Relaxed structures: I4/mcm SrS2(112) on P41212 SiO2(100)

2 cells of SrS2(112) on 3 of SiO2(100), with [1-10] along [011]; the film is strained by +4.7% and −2.2% in the plane and −1.2% along its normal. The learned potential PET-MAD placed the film on the substrate, for up to three pairs of terminations. DFT then relaxed up to 6 Å on each side of the interface, with the rest of the substrate held and the rest of the film rigid, and the same atoms of each slab alone.

The strained slab of I4/mcm SrS2(112) alone (56 S and 28 Sr atoms), relaxed in r2SCAN+rVV10:
84
Lattice="4.9536 6.8552 0 -9.9073 6.8552 0 0 0 32" pbc="T T F"
S 0.569 4.587 6.887
S -4.385 8.014 6.887
S -2.066 2.574 7.525
S -7.021 6.001 7.525
S 1.609 7.732 7.537
S -3.346 11.159 7.536
Sr 0.97 1.759 7.622
Sr -3.983 5.186 7.622
Sr 3.378 5.182 7.626
Sr -1.576 8.61 7.626
S -0.839 5.58 8.129
S -5.793 9.007 8.129
S 0.122 10.006 9.665
S -4.831 13.434 9.665
Sr -1.742 3.609 10.322
Sr -6.696 7.037 10.322
Sr 0.733 7.027 10.324
Sr -4.221 10.455 10.324
S 1.369 2.733 10.371
S 2.604 4.441 10.376
S -3.584 6.16 10.371
S -2.35 7.869 10.376
S 3.756 7.514 11.03
S -1.198 10.942 11.03
S -0.117 5.03 12.518
S -5.071 8.458 12.518
Sr 0.447 2.063 13.173
S -2.647 2.919 13.181
Sr -4.507 5.491 13.173
Sr 2.916 5.51 13.18
S -7.601 6.347 13.181
S 1.057 8.084 13.172
Sr -2.038 8.937 13.18
S -3.897 11.511 13.172
S -1.476 5.974 13.838
S -6.429 9.402 13.838
S 4.534 6.953 15.342
S -0.419 10.381 15.342
S 0.755 3.151 15.996
Sr -2.34 4.005 16.004
S 2.004 4.842 16.005
S -4.199 6.579 15.996
Sr -7.293 7.433 16.004
Sr 0.144 7.413 15.997
S -2.95 8.27 16.005
Sr -4.809 10.841 15.997
S 3.176 7.897 16.662
S -1.778 11.324 16.662
S -0.721 5.448 18.166
S -5.675 8.876 18.166
Sr -0.158 2.481 18.82
S -3.252 3.337 18.829
Sr -5.111 5.909 18.82
Sr 2.312 5.928 18.828
S -8.205 6.765 18.829
S 0.453 8.502 18.82
Sr -2.642 9.355 18.828
S -4.501 11.929 18.82
S -2.08 6.392 19.486
S -7.033 9.819 19.486
S 3.955 7.337 20.97
S -0.999 10.764 20.97
S 0.154 3.554 21.633
S 1.382 5.257 21.64
S -4.8 6.981 21.633
S -3.571 8.684 21.64
Sr -2.934 4.391 21.666
Sr -7.888 7.819 21.666
Sr -0.455 7.816 21.666
Sr -5.408 11.243 21.666
S 2.632 8.269 22.337
S -2.321 11.696 22.337
S -1.382 5.86 23.876
S -6.336 9.288 23.876
Sr -0.629 2.83 24.375
Sr 1.768 6.23 24.384
Sr -5.582 6.257 24.375
Sr -3.186 9.657 24.384
S -3.811 3.684 24.479
S -8.765 7.112 24.479
S -0.122 8.843 24.487
S -5.075 12.271 24.487
S 2.192 3.4 25.149
S -2.761 6.828 25.149

The interface (96 O, 56 S, 48 Si and 28 Sr atoms), relaxed in r2SCAN+rVV10:
228
Lattice="4.9536 6.8552 0 -9.9073 6.8552 0 0 0 53.76" pbc="T T F"
O -6.232 7.179 6.88
O -1.278 7.179 6.88
O 3.676 7.179 6.88
Si -5.951 7.031 8.357
Si -0.997 7.031 8.357
Si 3.956 7.031 8.357
O -9.335 6.581 8.827
O -4.381 6.581 8.827
O 0.573 6.581 8.827
O -6.78 5.717 9.139
O -1.826 5.717 9.139
O 3.128 5.717 9.139
O -1.304 1.395 9.427
Si -3.35 5.606 9.432
Si 1.604 5.606 9.432
O -6.258 8.251 9.427
O -1.305 8.251 9.427
Si -3.35 12.461 9.432
O -3.793 4.533 10.48
O 1.16 4.533 10.48
O -3.793 11.389 10.48
Si -1.573 1.703 10.965
Si -6.527 8.559 10.965
Si -1.573 8.559 10.965
O -8.092 8.934 11.2
O -3.138 8.934 11.2
O 1.815 8.934 11.2
O -0.68 2.967 11.445
O -5.633 9.822 11.445
O -0.68 9.822 11.445
Si -4.078 3.332 11.556
Si 0.876 3.332 11.556
Si -4.078 10.187 11.556
O -6.164 7.269 11.879
O -1.21 7.269 11.879
O 3.744 7.269 11.879
O -3.779 3.877 13.03
O 1.174 3.877 13.03
O -3.779 10.733 13.03
Si -5.918 6.855 13.425
Si -0.964 6.855 13.425
Si 3.989 6.855 13.425
O -4.385 6.405 13.635
O 0.569 6.405 13.635
O -4.385 13.261 13.635
O -6.862 5.591 13.764
O -1.908 5.591 13.764
O 3.046 5.591 13.764
Si -3.441 5.141 13.974
Si 1.512 5.141 13.974
Si -3.441 11.997 13.974
O -1.303 1.264 14.369
O -6.256 8.119 14.369
O -1.303 8.119 14.369
O -3.651 4.691 15.507
O 1.302 4.691 15.507
O -3.651 11.547 15.507
Si -1.512 1.714 15.902
Si -6.466 8.569 15.902
Si -1.513 8.569 15.902
O -3.046 2.164 16.112
O -7.999 9.019 16.112
O -3.046 9.019 16.112
O -0.569 2.978 16.24
O -5.523 9.833 16.24
O -0.569 9.833 16.24
Si -3.989 3.428 16.45
Si 0.964 3.428 16.45
Si -3.989 10.283 16.45
O -6.128 7.305 16.846
O -1.174 7.305 16.846
O 3.779 7.305 16.846
O -3.779 3.877 17.984
O 1.174 3.877 17.984
O -3.779 10.733 17.984
Si -5.918 6.855 18.379
Si -0.964 6.855 18.379
Si 3.989 6.855 18.379
O -4.385 6.405 18.589
O 0.569 6.405 18.589
O -4.385 13.261 18.589
O -6.862 5.591 18.717
O -1.908 5.591 18.717
O 3.046 5.591 18.717
Si -3.441 5.141 18.927
Si 1.512 5.141 18.927
Si -3.441 11.997 18.927
O -1.303 1.264 19.323
O -6.256 8.119 19.323
O -1.303 8.119 19.323
O -3.651 4.691 20.46
O 1.302 4.691 20.46
O -3.651 11.547 20.46
Si -1.512 1.714 20.856
Si -6.466 8.569 20.856
Si -1.513 8.569 20.856
O -3.046 2.164 21.066
O -7.999 9.019 21.066
O -3.046 9.019 21.066
O -0.569 2.978 21.194
O -5.523 9.833 21.194
O -0.569 9.833 21.194
Si -3.989 3.428 21.404
Si 0.964 3.428 21.404
Si -3.989 10.283 21.404
O -6.13 7.321 21.809
O -1.163 7.291 21.781
O 3.753 7.335 21.826
O -3.716 3.777 22.949
O 1.231 3.929 22.924
O -3.806 10.693 22.949
Si -5.773 6.633 23.208
O -4.219 6.29 23.265
O -9.195 6.418 23.26
Si -0.932 6.815 23.31
Si 4.108 6.85 23.319
O -6.746 5.39 23.469
O 0.632 6.462 23.524
O -1.777 5.466 23.617
O 3.131 5.609 23.668
Si -3.325 5.062 23.839
Si -3.371 12.013 23.776
Si 1.576 5.2 23.885
O -1.412 8.015 24.264
O -1.016 1.17 24.405
O -6.011 7.689 24.425
Si -6.571 8.992 25.052
O -8.121 9.067 25.191
O -5.607 10.161 25.333
O -3.645 11.858 25.347
O -3.669 4.775 25.377
O 1.381 4.773 25.431
O -2.978 2.273 25.714
Si -1.702 8.725 25.691
O -3.171 9.364 25.698
Si -1.44 1.841 25.817
O -0.564 9.841 25.914
O -0.47 3.09 26.15
Si -4.179 10.557 26.183
Si -3.99 3.443 26.275
Si 1.128 3.387 26.252
S -1.625 7.236 27.214
S 3.868 7.204 27.321
O 1.937 3.149 27.585
O -4.602 10.781 27.648
O -3.808 3.645 27.822
S -2.877 8.21 28.609
Sr -6.329 11.542 29.019
S -6.18 5.126 29.088
S 3.134 7.947 29.142
Sr -0.115 8.937 29.212
Sr -3.151 5.392 29.303
Sr -8.773 8.343 29.307
S 0.847 5.808 29.413
S -0.43 4.102 29.472
S -3.042 12.262 30.109
S -6.58 9.428 31.226
S -1.697 6.138 31.733
S -4.031 3.925 32.012
Sr -6.158 6.498 32.049
S -0.422 9.13 32.106
Sr -3.621 10.098 32.072
S -5.559 12.598 32.1
Sr -1.142 3.211 32.189
Sr 1.301 6.535 32.182
S -9.363 7.521 32.209
S 2.035 3.478 32.654
S -3.161 7.156 32.848
S 2.972 8.002 34.276
S -1.982 11.429 34.276
Sr 1.052 1.626 34.938
S -0.808 4.2 34.93
Sr 3.536 5.034 34.931
Sr -3.902 5.053 34.938
S 0.442 5.891 34.939
S -5.762 7.627 34.93
Sr -1.418 8.462 34.931
S -4.512 9.318 34.939
S 1.614 8.945 35.596
S -3.34 12.373 35.596
S -2.284 6.497 37.1
S -7.237 9.924 37.1
S 0.14 0.958 37.763
Sr -1.72 3.53 37.754
S -4.814 4.386 37.763
S 3.844 6.123 37.754
Sr -6.674 6.957 37.754
Sr 0.75 6.976 37.761
S -1.11 9.55 37.754
Sr -4.204 10.404 37.761
S 1.312 4.013 38.42
S -3.642 7.44 38.42
S 2.368 8.419 39.923
S -2.586 11.847 39.923
Sr 0.448 2.044 40.585
S -1.412 4.618 40.578
Sr -4.506 5.471 40.585
Sr 2.932 5.452 40.578
S -0.162 6.309 40.587
S -6.366 8.045 40.578
Sr -2.022 8.88 40.578
S -5.116 9.736 40.587
S 1.01 9.363 41.244
S -3.944 12.791 41.244
S 2.09 3.453 42.728
S -2.863 6.88 42.728
S -0.482 1.373 43.398
Sr -2.319 3.932 43.423
S -5.436 4.801 43.398
S 3.243 6.525 43.39
Sr -7.273 7.359 43.423
Sr 0.155 7.362 43.424
S -1.711 9.953 43.39
Sr -4.799 10.79 43.424
S 0.768 4.385 44.095
S -4.186 7.812 44.095
S 1.707 8.831 45.633
S -3.247 12.259 45.633
Sr -0.097 2.346 46.142
Sr -5.051 5.773 46.142
Sr 2.461 5.801 46.133
Sr -2.493 9.229 46.133
S -1.986 4.96 46.245
S -0.722 6.655 46.237
S -6.94 8.387 46.245
S -5.676 10.083 46.237
S 0.328 9.799 46.907
S -4.626 13.227 46.907
